Relaxed point defects in MgZn2Se3 (Cc)

Each is one defect in a periodic cell, named by the atoms that it adds and removes. Nearby atoms may have rearranged, and its site needn't be the most stable one. Unless it was free, the lattice is the bulk crystal's, which may come from another functional.

Mg in place of one Se atom (Mg9Se23Zn16, charge -4), loosely relaxed in r2SCAN:
48
Lattice="-5.8589 6.1195 6.6437 -5.8589 -6.1195 6.6437 8.2437 6.1195 6.6473" pbc="T T T"
Mg -0.996 -1.013 3.234
Se -2.229 1.102 4.079
Se 1.248 2.936 4.195
Mg -5.786 -5.101 6.597
Zn 1.135 3.076 6.603
Zn 4.687 5.019 6.615
Zn -3.404 -3.847 6.692
Zn -5.751 -1.037 6.701
Mg -2.435 1.051 6.661
Zn -5.777 3.019 6.735
Zn -3.419 5.852 6.724
Se 6.97 4.985 7.325
Se -3.453 -1.143 7.388
Se 0.018 1.017 7.464
Se 3.478 3.081 7.485
Se -3.502 3.179 7.53
Se 0.107 5.107 7.556
Mg -1.624 7.138 8.264
Zn -4.256 7.078 8.781
Zn -6.869 -2.978 9.891
Mg -3.508 -1.111 9.903
Zn -0.04 1.037 9.907
Zn -6.983 1.006 9.988
Zn 3.719 3.048 9.969
Zn -3.56 3.127 9.969
Zn 3.706 7.15 9.982
Mg 0.238 5.014 10.067
Zn 0.27 9.207 10.08
Se 2.266 1.152 10.637
Se -8.102 3.024 10.742
Se -7.951 -1.033 10.843
Se -1.062 -1.04 10.792
Se -4.609 1.046 10.77
Se -1.187 3.017 10.84
Se 2.633 5.102 10.848
Se -0.91 7.176 10.808
Se -4.54 5.115 10.939
Se 2.562 9.146 10.891
Mg -4.535 1.031 13.311
Zn -1.165 3.142 13.318
Zn -4.677 5.06 13.34
Mg -1.105 7.138 13.319
Se 1.129 3.159 14.049
Se -2.146 1.012 14.146
Se 1.32 7.105 14.143
Se -2.345 5.092 14.211
Se -5.748 3.047 14.293
Mg -2.126 5.218 16.841

Mg in place of one Se atom (Mg9Se23Zn16, charge +3, atomic moments summing to 0.3 μB), relaxed in r2SCAN:
48
Lattice="-5.8589 6.1195 6.6437 -5.8589 -6.1195 6.6437 8.2437 6.1195 6.6473" pbc="T T T"
Mg -1.24 -1.017 3.271
Se -2.399 1.083 4.108
Se 1.062 3.058 4.208
Zn -2.231 -2.663 6.367
Zn -2.214 4.664 6.375
Mg -2.413 1.049 6.646
Zn 4.718 5.104 6.643
Zn 1.184 2.974 6.666
Se -3.6 -1.079 7.431
Se 7.049 5.006 7.398
Se -0.07 5.143 7.442
Se 0.012 1.012 7.503
Se -3.614 3.147 7.51
Se 3.465 3.16 7.471
Mg -1.683 7.165 8.112
Zn -7.105 -3.074 9.926
Zn -6.992 1.018 9.909
Zn 3.487 3.115 9.931
Zn 3.543 7.122 9.95
Mg -3.483 -1.042 9.968
Zn 0.042 0.999 9.964
Zn -3.46 3.07 9.974
Mg 0.05 4.971 10.048
Zn -3.673 7.134 10.483
Se -8.168 -0.994 10.716
Se -4.698 1.085 10.675
Se 2.375 1.078 10.681
Se -8.275 2.956 10.719
Se -1.227 7.186 10.696
Se -1.098 -0.992 10.831
Se -1.191 2.936 10.831
Se -4.692 5.032 10.834
Se 2.44 5.116 10.816
Se 2.319 9.07 10.797
Mg 2.052 1.045 13.141
Mg -4.548 1.072 13.176
Zn 2.328 9.124 13.239
Zn -1.156 3.018 13.291
Zn 2.333 5.116 13.251
Zn -4.66 5.184 13.285
Mg -1.185 7.162 13.365
Se -2.373 5.01 14.029
Se -2.229 1 14.148
Se -5.933 3.076 14.146
Se 1.164 3.154 14.136
Se 1.238 7.125 14.108
Mg -2.367 5.035 16.573
Zn -5.825 3.168 16.693

Mg in place of one Se atom (Mg9Se23Zn16, charge +1, atomic moments summing to 0.5 μB), relaxed in r2SCAN:
48
Lattice="-5.8589 6.1195 6.6437 -5.8589 -6.1195 6.6437 8.2437 6.1195 6.6473" pbc="T T T"
Mg -1.227 -1.031 3.223
Se -2.367 1.088 4.057
Se 1.073 3.081 4.199
Zn -2.817 -3.051 6.539
Zn -2.679 5.039 6.539
Mg -2.273 1.058 6.591
Zn 4.864 5.161 6.632
Mg -5.221 -5.047 6.695
Zn 1.167 3.084 6.683
Se 7.223 5.166 7.345
Se -3.592 -0.941 7.398
Se 3.512 3.214 7.432
Se -0.153 5.119 7.4
Se 0.127 1.015 7.528
Se -3.606 3.02 7.487
Mg -1.996 7.155 7.986
Zn -7.097 -3.042 9.857
Mg -3.486 -0.996 9.927
Zn -7.09 1.012 9.944
Zn -3.493 3.01 9.935
Zn 3.518 3.089 9.899
Zn 0.109 1.006 10.022
Mg 0.034 4.983 9.957
Zn 3.54 7.123 9.959
Zn -3.714 7.123 10.545
Se -1.274 7.182 10.621
Se -4.755 1.072 10.732
Se -8.279 3.008 10.749
Se -8.187 -1.037 10.75
Se -1.08 -0.995 10.811
Se 2.436 1.087 10.78
Se -1.192 2.938 10.811
Se -4.693 4.999 10.844
Se 2.417 5.109 10.805
Se 2.308 9.076 10.807
Mg -4.613 1.054 13.264
Zn -1.041 2.969 13.281
Zn -4.7 5.06 13.324
Zn 2.324 5.125 13.288
Mg -1.24 7.156 13.307
Zn 2.312 9.142 13.295
Se -2.345 4.958 14.003
Se -2.217 0.996 14.138
Se 1.31 3.029 14.07
Se -6.026 3.061 14.12
Se 1.169 7.131 14.114
Zn -5.816 3.156 16.585
Mg -2.358 5.055 16.555

Mg in place of one Se atom (Mg9Se23Zn16, charge -1, atomic moments summing to 0.5 μB), relaxed in r2SCAN:
48
Lattice="-5.8589 6.1195 6.6437 -5.8589 -6.1195 6.6437 8.2437 6.1195 6.6473" pbc="T T T"
Mg -1.151 -1.01 3.185
Se -2.319 1.105 4.038
Se 1.106 2.993 4.18
Zn -3.163 -3.071 6.4
Mg -2.214 1.087 6.574
Zn 1.144 3.114 6.631
Zn 4.876 5.149 6.638
Zn -5.897 2.994 6.687
Zn -2.874 5.153 6.733
Mg -4.977 -5.06 6.888
Se 7.252 5.17 7.306
Se -3.577 -0.851 7.386
Se 3.499 3.216 7.416
Se -0.167 5.096 7.425
Se -3.59 2.965 7.544
Se 0.16 1.018 7.554
Zn -3.921 6.97 9.784
Zn -7.041 -2.961 9.88
Mg -3.506 -1.069 9.916
Zn 3.529 3.067 9.883
Zn -7.116 1 9.967
Zn -3.536 2.978 9.998
Mg 0.007 5.047 9.967
Zn 3.578 7.115 9.98
Zn 0.062 9.181 9.998
Zn 0.138 1.003 10.058
Se -8.249 3.073 10.635
Se -1.299 7.182 10.624
Se -8.178 -1.032 10.831
Se -1.07 -1.019 10.809
Se -4.758 1.006 10.773
Se 2.453 1.101 10.848
Se -1.185 2.945 10.833
Se 2.422 5.107 10.803
Se 2.358 9.075 10.839
Se -4.695 4.954 10.924
Mg -1.274 7.165 13.22
Mg -4.623 1.011 13.315
Zn -1.007 2.993 13.31
Zn 2.335 5.147 13.3
Zn -4.687 5.038 13.368
Se -2.197 0.999 14.147
Se 1.337 3.042 14.084
Se -2.321 4.971 14.053
Se 1.133 7.128 14.118
Se -5.951 3.038 14.188
Mg -7.951 1.234 14.535
Mg -2.321 5.088 16.611

Mg in place of one Se atom (Mg9Se23Zn16, charge -3, atomic moments summing to 0.4 μB), loosely relaxed in r2SCAN:
48
Lattice="-5.8589 6.1195 6.6437 -5.8589 -6.1195 6.6437 8.2437 6.1195 6.6473" pbc="T T T"
Mg -1.063 -1.051 3.298
Se -2.246 1.096 4.097
Se 1.221 2.946 4.211
Mg -5.75 -5.169 6.641
Zn 1.082 3.097 6.618
Zn 4.69 5.041 6.624
Zn -3.444 5.83 6.614
Zn -5.755 -1.02 6.697
Mg -2.415 1.046 6.672
Zn -5.771 3.031 6.735
Se -3.449 -1.174 7.379
Se 6.97 4.973 7.383
Se 0.04 1.014 7.487
Se 3.441 3.107 7.467
Se -3.489 3.2 7.524
Se 0.035 5.165 7.546
Mg -1.59 7.193 8.252
Zn -4.248 7.051 8.912
Zn -6.898 -2.977 9.933
Mg -3.499 -1.118 9.911
Zn -0.009 1.033 9.937
Zn 3.651 3.06 9.934
Zn -6.996 0.994 9.977
Zn -3.553 3.12 9.965
Zn 3.689 7.149 9.989
Mg 0.204 5.038 10.066
Zn 0.257 9.212 10.078
Se -4.622 1.045 10.747
Se 2.298 1.136 10.679
Se -7.995 -1.026 10.837
Se -1.056 -1.035 10.806
Se -8.173 2.985 10.75
Se -1.176 3.01 10.839
Se 2.602 5.108 10.848
Se -0.973 7.197 10.783
Se -4.571 5.103 10.922
Se 2.542 9.142 10.893
Mg -4.524 1.051 13.293
Zn -9.019 2.322 13.256
Zn -1.085 3.087 13.307
Zn -4.632 5.08 13.333
Mg -1.116 7.168 13.307
Se 1.221 3.115 14.082
Se 1.314 7.114 14.136
Se -2.142 1.017 14.156
Se -2.287 5.064 14.156
Se -5.728 3.075 14.28
Mg -2.155 5.183 16.753

Zn in place of one Se atom (Mg8Se23Zn17, charge +2), relaxed in r2SCAN:
48
Lattice="-5.8589 6.1195 6.6437 -5.8589 -6.1195 6.6437 8.2437 6.1195 6.6473" pbc="T T T"
Mg -1.178 -1.113 3.277
Se -2.315 1.056 4.104
Zn 0.58 2.06 4.554
Mg -2.391 1.035 6.66
Zn -2.34 5.065 6.659
Zn 4.734 5.123 6.667
Zn 1.215 3.044 7.032
Se -3.546 -1.129 7.421
Se 7.054 5.021 7.404
Se 0.001 5.059 7.4
Se 0.06 0.975 7.484
Se -3.56 3.132 7.506
Se 3.543 3.14 7.522
Zn -7.369 -2.989 9.8
Zn -3.32 6.874 9.838
Mg -3.349 -0.751 9.871
Zn -7.034 1.038 9.938
Zn 0.034 1.01 10.027
Zn -3.481 3.071 9.957
Zn 3.553 3.098 10.012
Mg 0.042 5.088 9.972
Zn 3.529 7.136 9.955
Se 2.359 1.087 10.727
Se -1.152 7.233 10.75
Se -8.123 -0.987 10.838
Se -1.065 -1.041 10.841
Se -4.726 1.122 10.77
Se -8.243 2.967 10.839
Se -1.179 2.991 10.804
Se -4.63 5.103 10.846
Se 2.454 5.127 10.828
Se 2.366 9.099 10.826
Mg 2.37 1.013 13.269
Mg -4.627 1.07 13.31
Zn -8.16 3.017 13.29
Zn -1.151 3.027 13.267
Zn -4.61 5.064 13.329
Zn 2.373 5.145 13.285
Mg -1.143 7.15 13.301
Zn 2.37 9.142 13.284
Se -9.309 1.005 14.11
Se -5.871 3.138 14.145
Se 1.189 3.137 14.088
Se -2.306 5.024 14.067
Se 1.267 7.135 14.146
Se -2.223 1.011 14.151
Zn -5.784 3.09 16.588
Mg -2.317 5.08 16.61

Zn in place of one Se atom (Mg8Se23Zn17, charge +4), relaxed in r2SCAN:
48
Lattice="-5.8589 6.1195 6.6437 -5.8589 -6.1195 6.6437 8.2437 6.1195 6.6473" pbc="T T T"
Mg -1.184 -1.2 3.115
Se -2.229 1.077 4.063
Zn -0.094 0.78 5.085
Zn -5.857 -0.938 6.646
Zn -2.297 5.092 6.613
Mg -2.542 1.098 6.675
Zn 4.723 5.143 6.663
Zn 1.256 3.137 7.316
Se 7.063 5.056 7.297
Se -3.536 -1.118 7.405
Se 0.054 1.038 7.443
Se 0.005 5.116 7.431
Se -3.589 3.223 7.487
Se 3.588 3.169 7.541
Zn -7.572 -2.917 9.645
Zn -3.099 6.697 9.667
Mg -3.304 -0.659 9.826
Zn -7.035 1.055 9.899
Zn -3.423 2.91 9.867
Zn 3.314 7.148 9.861
Zn 3.614 3.149 10.009
Mg 0.086 5.168 10.001
Zn 0.025 1.044 10.36
Se 2.373 1.156 10.705
Se -8.11 -0.962 10.815
Se -1.067 -1.037 10.841
Se -4.739 1.132 10.775
Se -8.206 2.98 10.839
Se -1.195 3.071 10.782
Se 2.489 5.137 10.842
Se -4.592 5.166 10.819
Se -1.121 7.296 10.766
Se 2.398 9.146 10.81
Mg 2.412 1.047 13.248
Zn -1.144 3.074 13.238
Mg -4.589 1.089 13.309
Zn -8.11 3.063 13.281
Mg -1.126 7.183 13.306
Zn 2.346 9.148 13.255
Zn -4.526 5.022 13.438
Se -9.264 1.035 14.039
Se 1.198 3.159 14.014
Se -2.186 1.052 14.131
Se -5.839 3.152 14.142
Se -2.254 5.059 14.087
Se 1.281 7.16 14.13
Zn -5.742 3.129 16.571
Mg -2.31 5.145 16.628

Zn in place of one Se atom (Mg8Se23Zn17, charge -2), relaxed in r2SCAN:
48
Lattice="-5.8589 6.1195 6.6437 -5.8589 -6.1195 6.6437 8.2437 6.1195 6.6473" pbc="T T T"
Mg -1.137 -0.942 3.339
Se -2.222 1.244 4.074
Zn 0.946 2.477 4.219
Zn 1.565 3.416 6.302
Mg -5.814 -5.021 6.64
Zn -5.79 -0.958 6.636
Mg -2.274 0.978 6.622
Zn -2.27 5.074 6.58
Zn 4.766 5.123 6.624
Zn -2.358 -3.088 6.741
Zn -5.847 3.049 6.652
Se 0.158 1.09 7.419
Se -3.52 3.085 7.446
Se 7.097 5.087 7.418
Se 0.004 5.052 7.491
Se -3.527 -1.093 7.57
Se 3.658 3.177 7.632
Zn -6.617 -2.545 9.673
Zn -0.032 0.92 9.866
Zn -3.516 2.899 9.904
Zn -7.075 1.079 10.03
Mg 0.064 5.046 10.004
Zn -3.582 6.931 9.997
Zn 3.694 7.212 9.993
Zn -0.052 9.179 10.03
Zn 3.581 3.113 10.068
Mg -3.94 -1.353 10.243
Se 2.307 1.096 10.728
Se -1.204 2.928 10.738
Se -1.237 -1.053 10.808
Se -8.236 -0.94 10.768
Se -4.751 1.002 10.793
Se -4.608 4.839 10.82
Se 2.508 5.196 10.822
Se -1.161 7.124 10.765
Se 2.317 9.118 10.825
Se -8.21 3.078 10.905
Zn -1.208 3.043 13.188
Mg -4.698 1.046 13.339
Zn -4.711 5.127 13.275
Mg -1.153 7.185 13.296
Se 1.114 3.202 13.916
Se -2.358 5.041 14.038
Se -9.261 0.93 14.108
Se -2.243 1.029 14.146
Se -5.882 3.144 14.205
Se 1.275 7.161 14.177
Mg -2.373 5.1 16.586

Zn in place of one Se atom (Mg8Se23Zn17, charge -4), relaxed in r2SCAN:
48
Lattice="-5.8589 6.1195 6.6437 -5.8589 -6.1195 6.6437 8.2437 6.1195 6.6473" pbc="T T T"
Zn 1.533 0.986 2.277
Mg -1.003 -1.029 3.253
Se -2.237 1.099 4.074
Se 1.237 2.957 4.213
Mg -5.693 -5.092 6.626
Zn 1.181 3.099 6.64
Zn 4.717 5.054 6.612
Zn -3.329 -3.799 6.709
Zn -5.751 -1.03 6.693
Mg -2.38 1.052 6.66
Zn -5.769 3.027 6.718
Zn -3.367 5.813 6.791
Se 7.011 5.015 7.335
Se -3.45 -1.119 7.391
Se 0.072 1.011 7.469
Se 3.536 3.091 7.485
Se -3.493 3.158 7.532
Se 0.045 5.054 7.501
Zn -1.912 7.143 8.326
Zn -6.888 -2.958 9.919
Mg -3.493 -1.102 9.912
Zn 0.007 1.035 9.911
Zn -6.978 1.006 9.986
Zn -3.546 3.108 9.976
Zn 3.713 3.058 9.966
Mg 0.185 5.049 9.997
Zn 3.688 7.141 9.979
Zn 0.244 9.2 10.014
Se 2.322 1.126 10.66
Se -7.987 -1.016 10.845
Se -1.045 -1.03 10.791
Se -4.615 1.043 10.782
Se -8.109 3.018 10.758
Se -1.163 3.006 10.827
Se 2.592 5.098 10.838
Se -0.924 7.196 10.786
Se -4.535 5.101 10.937
Se 2.54 9.144 10.871
Mg -4.64 1.022 13.342
Zn -1.131 3.08 13.3
Mg -1.077 7.145 13.288
Zn -4.644 5.029 13.354
Se -2.195 1.005 14.142
Se 1.164 3.139 14.062
Se 1.331 7.115 14.142
Se -5.799 3.091 14.247
Se -2.288 5.071 14.151
Mg -2.132 5.174 16.736

Zn in place of one Se atom (Mg8Se23Zn17, charge -1, atomic moments summing to 0.5 μB), relaxed in r2SCAN:
48
Lattice="-5.8589 6.1195 6.6437 -5.8589 -6.1195 6.6437 8.2437 6.1195 6.6473" pbc="T T T"
Mg -1.165 -0.931 3.331
Se -2.109 1.343 4.035
Zn 0.951 2.607 4.284
Mg -2.272 1.074 6.568
Zn 1.282 2.878 6.649
Zn -5.848 3.057 6.65
Zn -2.294 5.119 6.623
Zn 4.701 5.07 6.642
Mg -5.836 -5.036 6.683
Se -3.497 -1.047 7.371
Se 0.035 4.96 7.395
Se 7.046 5.06 7.41
Se -3.525 3.135 7.467
Se 0.07 0.907 7.596
Se 3.559 3.099 7.581
Zn -6.59 -2.327 9.708
Mg -3.914 -1.219 9.904
Zn -3.512 3.006 9.933
Mg 0.106 5.016 9.927
Zn -0.089 0.867 10.042
Zn -7.049 1.119 10
Zn 3.549 3.091 10.035
Zn 3.755 7.26 9.962
Zn -0.026 9.16 9.999
Zn -3.469 7.03 10.094
Se -1.32 -1.146 10.825
Se -8.247 -0.858 10.804
Se -4.721 1.054 10.754
Se 2.282 1.092 10.777
Se -1.191 2.953 10.76
Se -4.617 4.967 10.834
Se 2.543 5.217 10.752
Se -1.096 7.093 10.765
Se 2.335 9.122 10.821
Se -8.231 3.082 10.858
Zn -1.156 3.041 13.212
Zn 2.438 5.168 13.197
Mg -4.657 0.99 13.305
Zn -8.204 3.009 13.329
Zn -4.685 5.047 13.292
Mg -1.122 7.144 13.302
Se 1.161 3.23 13.982
Se -2.344 5.019 14.05
Se -2.216 1.022 14.133
Se -9.283 0.978 14.185
Se -5.875 3.076 14.172
Se 1.296 7.155 14.161
Mg -2.381 5.118 16.594

Zn in place of one Se atom (Mg8Se23Zn17, charge -3, atomic moments summing to 0.4 μB), loosely relaxed in r2SCAN:
48
Lattice="-5.8589 6.1195 6.6437 -5.8589 -6.1195 6.6437 8.2437 6.1195 6.6473" pbc="T T T"
Mg -1.093 -0.884 3.347
Se -2.329 1.216 4.054
Zn 0.861 2.421 4.317
Zn 1.439 3.415 6.33
Mg -2.269 1.01 6.597
Zn -5.841 3.048 6.643
Zn -2.302 5.063 6.571
Zn 4.745 5.092 6.647
Mg -5.823 -5.006 6.672
Zn -5.797 -0.99 6.656
Se 7.094 5.082 7.421
Se -3.502 -1.088 7.5
Se 0.117 1.07 7.514
Se -3.531 3.096 7.471
Se -0.043 5.093 7.52
Se 3.611 3.161 7.639
Zn -6.637 -2.567 9.782
Zn -0.046 0.903 9.929
Zn -3.412 7.263 9.924
Zn -7.015 1.049 10.011
Zn -3.611 2.946 9.984
Mg 0.052 4.989 10.021
Zn 3.621 7.137 9.992
Zn -0.009 9.195 9.996
Zn 3.639 3.085 10.07
Mg -3.849 -1.577 10.178
Se -4.697 0.891 10.732
Se -1.201 -1.078 10.837
Se -8.259 -0.914 10.762
Se 2.317 1.107 10.764
Se -1.242 2.916 10.767
Se -8.131 3.085 10.849
Se -4.538 5.033 10.774
Se 2.479 5.114 10.838
Se -1.05 7.127 10.774
Se 2.332 9.121 10.813
Zn -1.215 3.037 13.21
Zn -4.724 5.182 13.227
Mg -4.708 1.022 13.269
Zn -8.182 3.048 13.319
Mg -1.164 7.199 13.297
Se -9.245 0.962 14.046
Se 1.093 3.194 13.977
Se -2.37 5.053 14.036
Se -2.276 1.009 14.134
Se -5.846 3.152 14.153
Se 1.273 7.155 14.159
Mg -2.387 5.115 16.582

One interstitial Zn atom (Mg16Se48Zn33, charge +2), relaxed in r2SCAN:
97
Lattice="4.6665 0 -13.2892 -14.1026 0 -0.0036 -7.0513 12.2391 -0.0018" pbc="T T T"
Se -0.077 5.044 -12.503
Se -7.134 5.054 -12.5
Se -14.163 9.26 -12.45
Se -10.591 11.169 -12.51
Se -3.52 11.181 -12.491
Se -7.042 1.001 -12.445
Se 0.025 1.051 -12.41
Se -3.596 3.143 -12.418
Se -10.679 3.194 -12.418
Se -3.523 7.115 -12.414
Se -10.54 7.159 -12.418
Se -7.118 9.261 -12.417
Zn -15.319 11.269 -11.604
Zn -10.627 3.126 -9.952
Mg -7.08 5.098 -9.95
Mg -0.03 5.055 -9.957
Zn -10.59 7.127 -9.953
Mg -10.6 11.2 -9.963
Zn -0.047 1.021 -9.94
Zn -7.019 1.13 -9.88
Zn -3.556 3.116 -9.942
Zn -3.561 7.129 -9.95
Zn -14.066 9.096 -9.87
Zn -7.106 9.217 -9.944
Mg -3.702 11.2 -9.867
Se -4.723 1.092 -9.185
Se 2.28 1.132 -9.177
Se -8.277 7.214 -9.187
Se -1.237 7.177 -9.182
Se -8.31 3.015 -9.106
Se -1.252 2.984 -9.107
Se -11.727 5.132 -9.103
Se -4.672 5.118 -9.099
Se -11.781 9.108 -9.096
Se -4.795 9.071 -9.096
Se -15.255 11.224 -9.139
Se -8.197 11.237 -9.102
Mg -11.807 1.067 -6.636
Mg -4.73 1.078 -6.634
Zn -1.207 3.035 -6.637
Zn -8.235 3.061 -6.633
Zn -11.766 5.121 -6.64
Zn -4.716 5.118 -6.634
Mg -15.296 7.148 -6.634
Mg -8.262 7.177 -6.638
Zn -11.77 9.138 -6.624
Zn -4.753 9.144 -6.628
Zn -8.248 11.235 -6.636
Zn -15.31 11.232 -6.42
Se -9.445 5.043 -5.874
Se -2.396 5.035 -5.869
Se -12.958 11.166 -5.888
Se -5.918 11.16 -5.885
Se -9.379 1.046 -5.793
Se -2.318 1.016 -5.796
Se -12.993 3.165 -5.805
Se -5.936 3.158 -5.784
Se -12.888 7.136 -5.782
Se -5.846 7.129 -5.78
Se -16.527 9.238 -5.796
Se -9.464 9.274 -5.786
Zn -12.957 3.137 -3.357
Zn -9.385 1.041 -3.326
Zn -2.363 1.055 -3.347
Zn -5.896 3.1 -3.318
Mg -9.419 5.091 -3.335
Mg -2.378 5.086 -3.329
Zn -12.934 7.136 -3.321
Zn -5.886 7.121 -3.325
Zn -16.448 9.208 -3.325
Zn -9.433 9.205 -3.331
Mg -12.934 11.2 -3.33
Mg -5.902 11.207 -3.348
Se -7.073 1.089 -2.554
Se -0.028 1.109 -2.605
Se -3.562 7.224 -2.551
Se -10.639 2.989 -2.491
Se -3.582 2.997 -2.47
Se -14.066 5.13 -2.466
Se -7.01 5.115 -2.46
Se -10.612 7.21 -2.546
Se -14.141 9.113 -2.476
Se -7.104 9.109 -2.508
Se -17.575 11.244 -2.521
Se -10.504 11.251 -2.468
Mg -14.171 1.188 -0.106
Zn -10.498 3.216 -0.081
Zn -7.122 9.051 -0.096
Zn -17.489 11.234 -0.113
Zn -10.778 11.258 -0.062
Mg -7.05 1.072 -0.014
Zn -3.54 3.064 -0.019
Zn -14.119 5.135 -0.016
Zn -7.055 5.111 -0.01
Mg -17.584 7.086 -0.036
Mg -10.598 7.171 -0.01
Zn -14.095 9.153 -0.017
